Relaxed structures from a DFT study of interstitial C near the interface of SiO2 on the polar faces of 4H-SiC

They can include metastable forms and reference structures, such as a clean host or a free molecule. Learned potentials proposed many of the starting structures, and made any amorphous part.

A periodic cell (C92H8O63Si120, charge +1, net moment 1 μB), relaxed in HSE06:
283
Lattice="11.0972 0 0 -0.4268 11.089 0 -0.8096 0.6209 25.9901" pbc="T T T"
C 4.05 4.651 0.499
C 4.941 1.643 0.617
C 3.155 7.631 0.629
C 1.884 2.389 0.748
C 0.944 5.31 0.718
C 6.152 6.872 0.682
C 8.276 9.036 0.743
C 5.4 9.85 0.669
C 2.326 10.556 0.732
C 10.839 0.128 0.776
C 7.968 1.058 0.766
C 10.003 3.067 0.81
C 7.027 3.9 0.777
C 9.166 6.088 0.805
C 0.177 8.301 0.805
Si 3.625 2.909 1.222
Si 2.735 5.853 1.177
Si 5.726 5.135 1.292
Si 4.878 8.092 1.303
Si 4.046 11.059 1.326
Si 1.465 0.67 1.374
Si 6.593 2.189 1.359
Si 0.602 3.588 1.39
Si 8.728 4.336 1.401
Si -0.238 6.595 1.442
Si 7.842 7.319 1.375
Si 1.889 8.824 1.351
Si 9.996 9.513 1.399
Si 7.077 10.356 1.352
Si 9.637 1.387 1.527
C 3.622 2.904 3.147
C 2.743 5.849 3.118
C 1.472 0.672 3.25
C 6.59 2.16 3.236
C 5.724 5.123 3.187
C 7.867 7.327 3.242
C 4.879 8.094 3.186
C 1.902 8.812 3.229
C 7.037 10.32 3.222
C 4.046 11.034 3.206
C 9.604 1.397 3.349
C 0.619 3.615 3.262
C 8.731 4.369 3.266
C -0.229 6.58 3.289
C 9.999 9.53 3.267
Si 3.189 1.183 3.842
Si 5.305 3.397 3.842
Si 2.341 4.13 3.821
Si 4.443 6.353 3.811
Si 6.587 8.576 3.847
Si 6.167 0.442 3.869
Si 0.217 1.903 3.927
Si 8.296 2.644 3.899
Si 10.444 4.85 3.896
Si 7.432 5.6 3.863
Si 1.492 7.078 3.852
Si 9.579 7.81 3.897
Si 3.605 9.315 3.857
Si 0.621 10.034 3.886
Si 8.735 10.761 3.921
C 3.189 1.175 5.743
C 5.312 3.388 5.736
C 2.346 4.13 5.726
C 7.44 5.601 5.745
C 4.453 6.354 5.713
C 1.493 7.079 5.741
C 6.587 8.571 5.735
C 3.609 9.311 5.747
C 6.168 0.423 5.75
C 0.205 1.901 5.794
C 8.296 2.638 5.771
C 10.443 4.854 5.768
C 9.583 7.813 5.771
C 0.622 10.035 5.772
C 8.725 10.759 5.787
Si 1.486 0.673 6.403
Si 9.581 1.402 6.391
Si 6.584 2.145 6.379
Si 3.614 2.896 6.383
Si 0.643 3.634 6.382
Si 8.728 4.367 6.376
Si 5.727 5.119 6.358
Si 2.763 5.849 6.378
Si -0.216 6.583 6.373
Si 7.863 7.332 6.366
Si 4.882 8.073 6.371
Si 1.909 8.803 6.388
Si 10.013 9.536 6.406
Si 7.013 10.283 6.4
Si 4.036 11.031 6.39
C 8.733 4.362 8.247
C 5.726 5.117 8.236
C -0.209 6.586 8.243
C 7.863 7.338 8.235
C 1.483 0.674 8.288
C 9.579 1.396 8.256
C 6.582 2.131 8.256
C 3.615 2.888 8.278
C 0.648 3.633 8.254
C 2.762 5.846 8.272
C 4.887 8.069 8.26
C 1.91 8.801 8.274
C 10.014 9.54 8.282
C 7.015 10.285 8.285
C 4.036 11.025 8.281
Si 10.043 3.111 8.85
Si 6.992 3.863 8.834
Si 9.165 6.12 8.825
Si 7.876 0.923 8.917
Si 4.884 1.655 8.94
Si 1.913 2.405 8.924
Si 4.035 4.612 8.915
Si 1.056 5.35 8.91
Si 6.164 6.836 8.888
Si 3.19 7.569 8.915
Si 0.201 8.305 8.902
Si 8.298 9.051 8.905
Si 5.309 9.788 8.922
Si 2.334 10.526 8.916
Si -0.661 11.271 8.909
C 10.056 3.096 10.706
C 6.985 3.85 10.681
C 9.165 6.123 10.669
C 7.881 0.925 10.823
C 1.911 2.411 10.826
C 4.041 4.61 10.817
C 1.055 5.344 10.815
C 6.168 6.832 10.78
C 3.196 7.569 10.817
C 0.198 8.297 10.788
C 8.298 9.048 10.795
C 5.311 9.786 10.823
C 2.33 10.526 10.802
C -0.665 11.277 10.796
C 4.882 1.651 10.864
Si 8.735 4.356 11.09
Si 1.475 0.678 11.409
Si 6.608 2.166 11.45
Si 5.774 5.094 11.386
Si -0.254 6.562 11.395
Si 7.885 7.301 11.385
Si 1.901 8.8 11.419
Si 10.017 9.545 11.395
Si 7.022 10.282 11.44
Si 9.59 1.428 11.454
Si 3.604 2.902 11.498
Si 0.606 3.623 11.457
Si 2.768 5.844 11.451
Si 4.904 8.061 11.463
Si 4.024 10.999 11.482
C 8.742 4.337 12.812
C 1.479 0.678 13.265
C 5.821 5.08 13.265
C -0.281 6.53 13.293
C 7.904 7.268 13.277
C 1.883 8.794 13.293
C 10.02 9.557 13.262
C 7.022 10.28 13.328
C 9.585 1.451 13.429
C 6.624 2.176 13.38
C 0.567 3.624 13.408
C 2.788 5.857 13.354
C 4.923 8.053 13.402
C 4.023 10.979 13.405
C 3.586 2.921 13.457
Si 10.197 4.791 13.841
Si 7.642 5.435 13.787
Si 9.6 7.812 13.84
Si 8.359 2.881 13.871
Si 4.559 6.295 13.919
Si 1.425 7.069 13.892
Si 0.622 10.044 13.883
Si 8.732 10.773 13.928
Si 6.172 0.429 13.969
Si 3.164 1.147 13.961
Si 0.226 1.871 13.996
Si 5.352 3.413 13.956
Si 2.251 4.194 14.037
Si 6.668 8.524 13.957
Si 3.561 9.211 14.034
C 8.723 4.405 15.128
H 1.268 7.137 15.341
O 4.796 6.155 15.549
O 9.545 7.939 15.47
O 0.68 10.21 15.527
O 6.061 0.444 15.589
O 2.955 1.032 15.592
O 5.516 3.621 15.588
O 6.996 8.556 15.587
O 8.739 10.507 15.559
O 0.423 1.649 15.659
O 2.002 4.478 15.654
O 3.344 8.927 15.655
Si 8.492 8.995 16.119
Si 1.532 0.541 16.215
H 8.706 4.446 16.213
Si 5.189 4.906 16.514
H 10.384 1.715 17.133
Si 2.408 5.124 17.089
O 2.45 6.739 17.092
Si 3.084 8.233 17.111
Si 6.212 0.728 17.154
O 7.433 1.76 17.355
O 3.886 4.56 17.405
O 6.274 5.266 17.652
O 8.754 8.928 17.688
O 4.88 1.416 17.788
O 4.526 8.181 17.829
O 1.226 11.486 17.82
O 6.07 10.386 17.869
O 9.996 1.502 17.991
O 2.086 9.087 18.059
O 1.516 4.57 18.321
Si 8.591 2.135 18.41
O 8.713 3.753 18.532
O 8.955 6.458 18.712
Si 5.588 9.054 18.654
Si 8.398 7.966 18.927
Si 1.494 10.311 18.927
O 6.789 8.055 19.054
Si 4.561 2.207 19.166
Si 5.877 5.028 19.243
O 3.002 2.594 19.307
O 5.496 3.47 19.418
Si 8.691 5.057 19.493
Si 1.892 3.705 19.647
H 4.822 5.917 19.719
O 0.103 10 19.676
O 8.149 1.448 19.82
O 4.911 9.56 20.027
O 7.216 5.222 20.135
O 0.538 3.001 20.19
O 2.54 10.65 20.151
O 4.975 1.172 20.345
O 9.067 8.573 20.254
O 9.776 4.831 20.663
Si 4.075 10.759 20.671
Si -0.986 9.66 20.811
O 2.434 4.664 20.869
Si 8.722 1.14 21.283
Si -0.501 3.587 21.293
O 9.275 10.953 21.31
O 0.999 6.679 21.74
O 9.569 2.435 21.75
O -0.256 8.995 22.099
Si 1.645 5.249 22.16
O 7.428 0.858 22.285
O 4.543 10.688 22.256
O 0.424 4.202 22.494
Si 0.128 7.584 22.753
Si 6.029 0.566 22.998
O 9.884 6.766 23.186
O 2.525 5.556 23.484
O 5.27 1.764 23.701
O 1.037 7.779 24.088
O 3.976 3.703 24.221
O 8.731 4.493 24.152
O 2.689 1.458 24.312
O 9.741 2.1 24.343
O 5.074 5.987 24.307
O 3.825 8.105 24.261
O 6.542 8.397 24.255
O 2.149 9.991 24.252
O 8.534 10.522 24.331
O -0.08 11.283 24.342
Si 9.512 5.901 24.487
H 3.931 10.442 24.494
O 5.955 10.796 24.526
Si 3.646 5.2 24.596
Si 4.073 2.206 24.719
Si 5.254 7.519 24.812
Si 2.322 8.469 24.764
Si 9.999 0.607 24.911
Si 7.273 9.702 24.924
Si 1.436 11.282 24.878
Si 8.762 3.157 25.088
C 4.704 10.605 25.216
O -0.185 5.67 25.311
O 7.445 2.124 25.372
O 8.482 6.825 25.356
H 0.985 3.024 25.644
H 6.249 4.513 25.673
H -0.655 8.879 25.701

A periodic cell (C92H8O63Si120, charge +1, net moment 1 μB), relaxed in HSE06:
283
Lattice="11.0972 0 0 -0.4268 11.089 0 -0.8096 0.6209 25.9901" pbc="T T T"
C 4.05 4.651 0.497
C 4.94 1.643 0.616
C 3.154 7.631 0.628
C 1.884 2.389 0.746
C 0.944 5.31 0.716
C 6.152 6.871 0.68
C 8.276 9.036 0.741
C 5.399 9.85 0.668
C 2.325 10.555 0.731
C 10.839 0.128 0.775
C 7.968 1.057 0.764
C 10.002 3.066 0.809
C 7.026 3.9 0.775
C 9.166 6.088 0.804
C 0.177 8.301 0.804
Si 3.625 2.909 1.221
Si 2.734 5.853 1.175
Si 5.726 5.135 1.291
Si 4.878 8.092 1.302
Si 4.045 11.058 1.324
Si 1.465 0.669 1.373
Si 6.593 2.188 1.357
Si 0.602 3.588 1.389
Si 8.728 4.335 1.4
Si -0.238 6.594 1.44
Si 7.841 7.319 1.374
Si 1.889 8.824 1.35
Si 9.995 9.513 1.398
Si 7.077 10.356 1.351
Si 9.636 1.387 1.525
C 3.621 2.904 3.146
C 2.742 5.849 3.117
C 1.471 0.672 3.248
C 6.59 2.16 3.235
C 5.724 5.123 3.185
C 7.866 7.327 3.241
C 4.878 8.094 3.185
C 1.902 8.812 3.228
C 7.036 10.32 3.221
C 4.045 11.034 3.205
C 9.603 1.397 3.348
C 0.619 3.615 3.26
C 8.73 4.368 3.265
C -0.229 6.58 3.287
C 9.999 9.53 3.266
Si 3.189 1.183 3.841
Si 5.305 3.397 3.841
Si 2.341 4.13 3.819
Si 4.443 6.352 3.81
Si 6.586 8.576 3.846
Si 6.166 0.442 3.867
Si 0.216 1.903 3.925
Si 8.296 2.643 3.897
Si 10.443 4.85 3.895
Si 7.432 5.6 3.861
Si 1.492 7.077 3.851
Si 9.578 7.81 3.896
Si 3.604 9.315 3.856
Si 0.621 10.034 3.885
Si 8.735 10.761 3.92
C 6.167 0.423 5.749
C 3.188 1.175 5.742
C 5.312 3.388 5.735
C 2.345 4.13 5.724
C 7.44 5.601 5.744
C 4.452 6.354 5.711
C 1.492 7.078 5.739
C 6.586 8.571 5.733
C 3.608 9.31 5.745
C 0.205 1.901 5.792
C 8.296 2.638 5.769
C 10.443 4.854 5.766
C 9.583 7.813 5.769
C 0.622 10.035 5.771
C 8.725 10.759 5.786
Si 1.486 0.673 6.402
Si 9.581 1.402 6.389
Si 6.584 2.145 6.378
Si 3.614 2.896 6.382
Si 0.643 3.634 6.38
Si 8.727 4.367 6.375
Si 5.726 5.119 6.357
Si 2.763 5.849 6.377
Si -0.216 6.583 6.371
Si 7.863 7.332 6.365
Si 4.882 8.073 6.37
Si 1.909 8.803 6.387
Si 10.012 9.536 6.404
Si 7.013 10.283 6.399
Si 4.036 11.031 6.389
C 8.732 4.362 8.246
C 5.725 5.117 8.235
C -0.21 6.587 8.242
C 7.862 7.338 8.234
C 1.483 0.674 8.286
C 9.579 1.396 8.255
C 6.581 2.131 8.254
C 3.615 2.888 8.276
C 0.647 3.633 8.252
C 2.761 5.846 8.27
C 4.886 8.069 8.259
C 1.91 8.801 8.272
C 10.014 9.54 8.281
C 7.014 10.285 8.283
C 4.035 11.025 8.28
Si 10.043 3.11 8.848
Si 6.992 3.863 8.832
Si 9.164 6.12 8.823
Si 7.876 0.923 8.916
Si 4.883 1.655 8.938
Si 1.912 2.405 8.923
Si 4.035 4.612 8.913
Si 1.055 5.35 8.909
Si 6.164 6.836 8.886
Si 3.19 7.569 8.914
Si 0.201 8.305 8.901
Si 8.298 9.051 8.903
Si 5.309 9.788 8.921
Si 2.334 10.526 8.915
Si -0.661 11.271 8.908
C 10.056 3.096 10.705
C 6.984 3.85 10.68
C 9.165 6.123 10.667
C 7.881 0.925 10.821
C 1.91 2.412 10.825
C 4.04 4.61 10.816
C 1.055 5.344 10.814
C 6.167 6.832 10.779
C 3.195 7.569 10.815
C 0.197 8.297 10.787
C 8.297 9.048 10.793
C 5.311 9.786 10.822
C 2.33 10.526 10.8
C -0.665 11.277 10.795
C 4.882 1.651 10.863
Si 8.735 4.356 11.088
Si 1.474 0.678 11.407
Si 6.608 2.166 11.449
Si 5.773 5.094 11.385
Si -0.254 6.562 11.394
Si 7.884 7.301 11.384
Si 1.9 8.8 11.418
Si 10.017 9.545 11.393
Si 7.022 10.282 11.439
Si 9.59 1.428 11.453
Si 3.603 2.903 11.497
Si 0.606 3.623 11.455
Si 2.767 5.844 11.45
Si 4.903 8.061 11.462
Si 4.024 10.999 11.48
C 8.742 4.337 12.81
C 1.478 0.678 13.264
C 5.821 5.08 13.263
C -0.281 6.53 13.291
C 7.904 7.268 13.276
C 1.883 8.794 13.291
C 10.02 9.557 13.26
C 7.022 10.28 13.327
C 9.585 1.452 13.427
C 6.623 2.176 13.379
C 0.566 3.624 13.407
C 2.788 5.857 13.352
C 4.923 8.053 13.401
C 4.022 10.979 13.403
C 3.586 2.921 13.456
Si 10.196 4.791 13.84
Si 7.641 5.435 13.786
Si 9.6 7.812 13.838
Si 8.359 2.881 13.869
Si 4.559 6.295 13.918
Si 1.424 7.069 13.891
Si 0.622 10.044 13.881
Si 8.732 10.773 13.927
Si 6.171 0.429 13.967
Si 3.163 1.147 13.96
Si 0.226 1.871 13.995
Si 5.352 3.413 13.955
Si 2.25 4.194 14.035
Si 6.668 8.524 13.955
Si 3.561 9.211 14.033
C 8.722 4.405 15.127
H 1.267 7.138 15.339
O 4.796 6.155 15.548
O 9.544 7.939 15.468
O 0.679 10.21 15.526
O 6.061 0.445 15.587
O 2.954 1.032 15.591
O 5.516 3.622 15.586
O 6.995 8.556 15.585
O 8.738 10.507 15.558
O 0.422 1.649 15.657
O 2.002 4.478 15.653
O 3.343 8.927 15.654
Si 8.492 8.995 16.117
Si 1.532 0.541 16.214
H 8.705 4.446 16.212
Si 5.189 4.906 16.513
H 10.383 1.714 17.131
Si 2.408 5.124 17.088
O 2.449 6.739 17.091
Si 3.083 8.233 17.11
Si 6.212 0.728 17.153
O 7.432 1.761 17.354
O 3.886 4.56 17.404
O 6.273 5.266 17.651
O 8.754 8.929 17.686
O 4.879 1.416 17.786
O 4.526 8.181 17.827
O 1.226 11.486 17.819
O 6.07 10.386 17.867
O 9.996 1.502 17.99
O 2.086 9.088 18.058
O 1.515 4.57 18.319
Si 8.591 2.136 18.409
O 8.713 3.754 18.531
O 8.955 6.458 18.711
Si 5.587 9.055 18.652
Si 8.398 7.966 18.926
Si 1.493 10.311 18.926
O 6.788 8.055 19.053
Si 4.56 2.207 19.164
Si 5.877 5.028 19.242
O 3.002 2.594 19.305
O 5.495 3.47 19.417
Si 8.691 5.058 19.491
Si 1.892 3.705 19.646
H 4.822 5.918 19.718
O 0.102 10 19.675
O 8.149 1.448 19.819
O 4.91 9.56 20.026
O 7.216 5.223 20.134
O 2.54 10.65 20.149
O 0.537 3.001 20.188
O 4.975 1.173 20.343
O 9.067 8.573 20.253
O 9.776 4.831 20.661
Si 4.074 10.759 20.67
Si -0.986 9.66 20.81
O 2.433 4.664 20.868
Si 8.722 1.14 21.282
Si -0.502 3.587 21.291
O 9.275 10.953 21.308
O 9.568 2.435 21.749
O 0.998 6.679 21.739
O -0.257 8.995 22.097
Si 1.644 5.249 22.158
O 7.427 0.858 22.285
O 4.543 10.688 22.255
O 0.424 4.202 22.492
Si 0.128 7.584 22.752
Si 6.029 0.566 22.997
O 9.883 6.766 23.185
O 2.524 5.556 23.483
O 5.27 1.763 23.701
O 1.036 7.779 24.087
O 3.975 3.703 24.219
O 8.73 4.493 24.151
O 2.689 1.458 24.311
O 9.741 2.099 24.342
O 5.074 5.986 24.306
O 3.825 8.104 24.26
O 6.542 8.397 24.253
O 2.148 9.991 24.252
O 8.534 10.521 24.329
O -0.08 11.282 24.341
Si 9.512 5.901 24.486
H 3.93 10.442 24.492
O 5.954 10.795 24.524
Si 3.646 5.199 24.595
Si 4.073 2.205 24.718
Si 5.254 7.519 24.81
Si 2.321 8.469 24.763
Si 9.999 0.607 24.91
Si 7.273 9.701 24.923
Si 1.436 11.281 24.876
Si 8.762 3.157 25.086
C 4.703 10.603 25.214
O -0.185 5.67 25.309
O 7.445 2.124 25.371
O 8.482 6.825 25.354
H 0.984 3.024 25.642
H 6.249 4.512 25.671
H -0.656 8.878 25.699

A periodic cell (C92H8O63Si120), relaxed in HSE06:
283
Lattice="11.0972 0 0 -0.4268 11.089 0 -0.8096 0.6209 25.9901" pbc="T T T"
C 4.045 4.654 0.518
C 3.135 7.655 0.633
C 4.921 1.666 0.727
C 0.931 5.335 0.723
C 6.129 6.899 0.688
C 8.225 9.092 0.741
C 5.337 9.942 0.66
C 10.818 0.166 0.786
C 7.935 1.107 0.791
C 1.873 2.416 0.766
C 9.98 3.099 0.815
C 7.008 3.93 0.814
C 9.149 6.124 0.803
C 0.152 8.336 0.807
C 2.308 10.589 0.754
Si 3.627 2.916 1.242
Si 2.732 5.87 1.165
Si 5.706 5.164 1.305
Si 4.864 8.163 1.261
Si 1.872 8.858 1.348
Si 7.016 10.408 1.346
Si 1.449 0.697 1.381
Si 6.554 2.221 1.409
Si 0.587 3.611 1.391
Si 8.708 4.369 1.409
Si -0.254 6.625 1.437
Si 7.816 7.362 1.359
Si 9.958 9.549 1.39
Si 4.021 11.107 1.391
Si 9.612 1.42 1.53
C 2.728 5.873 3.121
C 3.599 2.931 3.181
C 5.707 5.151 3.204
C 7.85 7.357 3.238
C 4.863 8.132 3.172
C 1.884 8.837 3.235
C 7.012 10.354 3.23
C 1.453 0.699 3.264
C 6.578 2.192 3.284
C 0.602 3.641 3.27
C 8.717 4.398 3.278
C -0.245 6.606 3.289
C 9.978 9.557 3.267
C 4.017 11.057 3.264
C 9.585 1.426 3.358
Si 2.326 4.156 3.827
Si 4.428 6.388 3.802
Si 1.477 7.102 3.847
Si 6.567 8.607 3.839
Si 6.146 0.47 3.889
Si 3.168 1.212 3.864
Si 0.199 1.928 3.93
Si 8.281 2.672 3.912
Si 5.284 3.425 3.86
Si 10.429 4.876 3.896
Si 7.416 5.63 3.863
Si 9.56 7.837 3.891
Si 3.587 9.337 3.866
Si 0.603 10.058 3.884
Si 8.712 10.788 3.918
C 2.329 4.153 5.738
C 4.439 6.378 5.715
C 1.478 7.098 5.743
C 6.572 8.591 5.737
C 6.154 0.444 5.772
C 3.171 1.197 5.766
C 0.191 1.923 5.802
C 8.286 2.66 5.787
C 5.296 3.411 5.756
C 10.43 4.875 5.773
C 7.427 5.623 5.751
C 9.569 7.833 5.771
C 3.593 9.326 5.76
C 0.608 10.055 5.777
C 8.711 10.781 5.791
Si 1.47 0.692 6.407
Si 9.568 1.422 6.393
Si 6.571 2.166 6.386
Si 3.598 2.918 6.391
Si 0.629 3.655 6.383
Si 8.716 4.389 6.378
Si 5.713 5.142 6.359
Si 2.75 5.871 6.377
Si -0.229 6.603 6.37
Si 7.849 7.354 6.363
Si 4.869 8.092 6.372
Si 1.894 8.82 6.388
Si 9.999 9.555 6.402
Si 7 10.302 6.402
Si 4.021 11.049 6.395
C 5.716 5.134 8.242
C -0.22 6.601 8.245
C 7.853 7.353 8.237
C 1.47 0.688 8.295
C 9.569 1.41 8.262
C 6.572 2.146 8.265
C 3.604 2.904 8.288
C 0.637 3.647 8.26
C 8.723 4.378 8.254
C 2.752 5.862 8.275
C 4.878 8.083 8.265
C 1.899 8.815 8.278
C 10.004 9.554 8.284
C 7.006 10.298 8.29
C 4.025 11.038 8.29
Si 6.982 3.878 8.835
Si 9.155 6.134 8.824
Si 7.867 0.936 8.918
Si 4.874 1.669 8.941
Si 1.902 2.419 8.926
Si 10.033 3.123 8.851
Si 4.025 4.627 8.916
Si 1.046 5.364 8.908
Si 6.156 6.85 8.887
Si 3.181 7.583 8.914
Si 0.191 8.318 8.9
Si 8.289 9.064 8.903
Si 5.3 9.801 8.923
Si 2.323 10.539 8.916
Si -0.672 11.284 8.91
C 10.05 3.102 10.71
C 6.979 3.858 10.684
C 9.159 6.131 10.67
C 7.875 0.932 10.826
C 1.904 2.419 10.829
C 4.034 4.619 10.821
C 1.05 5.352 10.816
C 6.163 6.84 10.781
C 3.19 7.577 10.818
C 0.191 8.305 10.788
C 8.293 9.055 10.795
C 5.306 9.793 10.825
C 2.323 10.533 10.802
C -0.672 11.284 10.8
C 4.876 1.66 10.867
Si 8.729 4.364 11.089
Si 1.469 0.684 11.406
Si 6.602 2.172 11.449
Si 5.768 5.101 11.385
Si -0.259 6.569 11.392
Si 7.879 7.307 11.383
Si 1.894 8.807 11.415
Si 10.011 9.551 11.393
Si 7.018 10.287 11.438
Si 9.584 1.434 11.456
Si 3.598 2.91 11.497
Si 0.6 3.63 11.456
Si 2.762 5.852 11.452
Si 4.899 8.067 11.46
Si 4.019 11.006 11.477
C 8.739 4.338 12.812
C 1.477 0.679 13.262
C 5.819 5.08 13.264
C -0.283 6.531 13.29
C 7.903 7.268 13.275
C 1.88 8.795 13.287
C 10.018 9.559 13.261
C 7.023 10.278 13.324
C 9.583 1.452 13.435
C 6.622 2.175 13.379
C 0.563 3.627 13.408
C 2.785 5.859 13.357
C 4.923 8.051 13.399
C 4.02 10.979 13.398
C 3.583 2.921 13.456
Si 10.193 4.793 13.84
Si 7.639 5.437 13.786
Si 9.599 7.812 13.834
Si 8.356 2.882 13.872
Si 4.558 6.294 13.92
Si 1.421 7.071 13.891
Si 0.62 10.044 13.877
Si 8.73 10.771 13.932
Si 6.172 0.423 13.958
Si 3.163 1.146 13.957
Si 0.228 1.872 13.993
Si 5.351 3.412 13.953
Si 2.249 4.193 14.036
Si 6.668 8.523 13.954
Si 3.56 9.209 14.023
C 8.719 4.409 15.129
H 1.26 7.141 15.339
O 4.803 6.146 15.549
O 9.549 7.929 15.463
O 0.678 10.203 15.521
O 6.072 0.407 15.574
O 2.961 1.02 15.587
O 5.521 3.615 15.583
O 7 8.545 15.584
O 3.344 8.907 15.636
O 8.738 10.493 15.563
O 0.44 1.647 15.653
O 2.002 4.462 15.654
Si 8.495 8.979 16.121
Si 1.541 0.528 16.214
H 8.702 4.449 16.214
Si 5.197 4.896 16.514
Si 6.239 0.684 17.139
H 10.42 1.732 17.055
Si 2.413 5.1 17.092
O 2.449 6.715 17.083
Si 3.113 8.197 17.088
O 7.464 1.713 17.324
O 3.895 4.545 17.4
O 6.284 5.239 17.653
O 8.765 8.886 17.687
O 4.905 1.38 17.75
O 4.576 8.113 17.756
O 6.096 10.338 17.846
O 1.242 11.453 17.813
O 10.042 1.489 17.909
O 2.148 9.068 18.045
O 1.532 4.533 18.322
Si 8.635 2.082 18.37
O 8.727 3.701 18.516
Si 5.604 8.998 18.615
O 8.968 6.401 18.7
Si 8.416 7.912 18.923
Si 1.518 10.271 18.913
O 6.806 8.01 19.044
Si 4.581 2.147 19.142
Si 5.895 4.974 19.245
O 3.019 2.53 19.255
O 5.511 3.416 19.395
Si 8.714 4.998 19.486
Si 1.912 3.634 19.631
O 0.121 9.904 19.617
H 4.843 5.861 19.732
O 8.233 1.344 19.757
O 4.862 9.479 19.952
O 7.239 5.163 20.129
O 0.55 2.929 20.15
O 2.533 10.619 20.151
O 5.003 1.092 20.289
O 9.094 8.5 20.251
O 9.803 4.761 20.648
Si 4.083 10.69 20.648
Si -0.929 9.57 20.792
O 2.47 4.55 20.868
Si 8.774 1.039 21.238
Si -0.48 3.504 21.272
O 9.364 10.879 21.285
O 9.589 2.352 21.713
O 1.078 6.545 21.785
O -0.158 8.891 22.043
O 7.475 0.72 22.179
Si 1.701 5.099 22.19
O 4.589 10.581 22.198
O 0.445 4.084 22.481
Si 0.201 7.494 22.751
Si 5.627 11.617 22.907
O 9.92 6.734 23.176
O 5.285 1.817 23.382
O 2.603 5.286 23.509
O 1.109 7.698 24.077
O 8.698 4.52 24.153
O 2.754 1.484 24.346
O 9.655 2.12 24.345
O 5.059 6.008 24.313
O 3.838 8.188 24.276
O 6.514 8.445 24.274
O 2.056 9.994 24.263
O 8.533 10.54 24.355
O -0.078 11.392 24.356
O 4.265 3.575 24.475
Si 9.502 5.91 24.493
O 5.955 10.905 24.462
Si 3.745 5.044 24.643
H 3.969 10.441 24.553
Si 4.308 1.936 24.774
Si 5.237 7.54 24.816
Si 2.323 8.495 24.772
Si 9.981 0.644 24.918
Si 7.193 9.798 24.912
Si 1.45 11.343 24.886
Si 8.701 3.189 25.097
C 4.543 11.07 25.212
O -0.198 5.676 25.319
O 7.355 2.206 25.396
O 8.482 6.849 25.351
H 0.998 3.044 25.66
H 6.218 4.509 25.712
H -0.68 8.914 25.701
